Relaxed surfaces of Mo2P (P21/m)

Miller indices refer to the conventional cell with roughly a = 4.7 Å, b = 3.2 Å, c = 6.3 Å, beta = 109.5°. A slab's termination, or an adsorbate's site, needn't be the most stable one. Unless it was free, the lattice is the bulk crystal's, which may come from another functional.

A (100) slab (8 Mo and 4 P atoms), relaxed in RPBE:
12
Lattice="3.1859 0 0 0 6.3805 0 0 0 22.5328" pbc="T T F"
P 0.796 0.815 7.266
Mo 2.389 2.459 8.245
Mo 2.389 5.597 8.269
Mo 0.796 0.871 9.863
Mo 0.796 3.922 9.879
P 2.389 5.583 10.765
P 0.796 2.386 11.768
Mo 2.389 0.717 12.67
Mo 2.389 4.047 12.653
Mo 0.796 2.372 14.264
Mo 0.796 5.509 14.288
P 2.389 0.773 15.267

A (100) slab with N added as an adsorbate (16 Mo, 1 N and 8 P atoms), relaxed in RPBE with the first 14 atoms held:
25
Lattice="6.3719 0 0 0 6.3805 0 0 0 22.5328" pbc="T T F"
P 0.796 0.815 6.016
P 3.982 0.815 6.016
Mo 2.389 2.459 6.995
Mo 5.575 2.459 6.995
Mo 2.389 5.597 7.019
Mo 5.575 5.597 7.019
Mo 0.796 0.871 8.613
Mo 3.982 0.871 8.613
Mo 0.796 3.922 8.629
Mo 3.982 3.922 8.629
P 2.389 5.583 9.515
P 5.575 5.583 9.515
P 0.796 2.386 10.518
P 3.982 2.386 10.518
Mo 2.389 4 11.3
Mo 5.575 0.736 11.378
Mo 5.575 4.04 11.398
Mo 2.389 0.668 11.462
Mo 0.963 2.36 13.097
Mo 3.816 2.36 13.097
Mo 0.93 5.567 13.146
Mo 3.849 5.567 13.146
N 2.389 4.003 13.409
P 5.575 0.805 13.907
P 2.389 0.826 14.435

A (100) slab (16 Mo and 8 P atoms), relaxed in RPBE with the first 14 atoms held:
24
Lattice="6.3719 0 0 0 6.3805 0 0 0 22.5328" pbc="T T F"
P 0.796 0.815 6.016
P 3.982 0.815 6.016
Mo 2.389 2.459 6.995
Mo 5.575 2.459 6.995
Mo 2.389 5.597 7.019
Mo 5.575 5.597 7.019
Mo 0.796 0.871 8.613
Mo 3.982 0.871 8.613
Mo 0.796 3.922 8.629
Mo 3.982 3.922 8.629
P 2.389 5.583 9.515
P 5.575 5.583 9.515
P 0.796 2.386 10.518
P 3.982 2.386 10.518
Mo 2.389 0.714 11.428
Mo 5.575 0.715 11.426
Mo 2.389 4.045 11.405
Mo 5.575 4.044 11.404
Mo 0.801 2.367 13.013
Mo 3.978 2.367 13.013
Mo 0.797 5.512 13.033
Mo 3.982 5.512 13.033
P 2.389 0.768 14.025
P 5.575 0.771 14.021
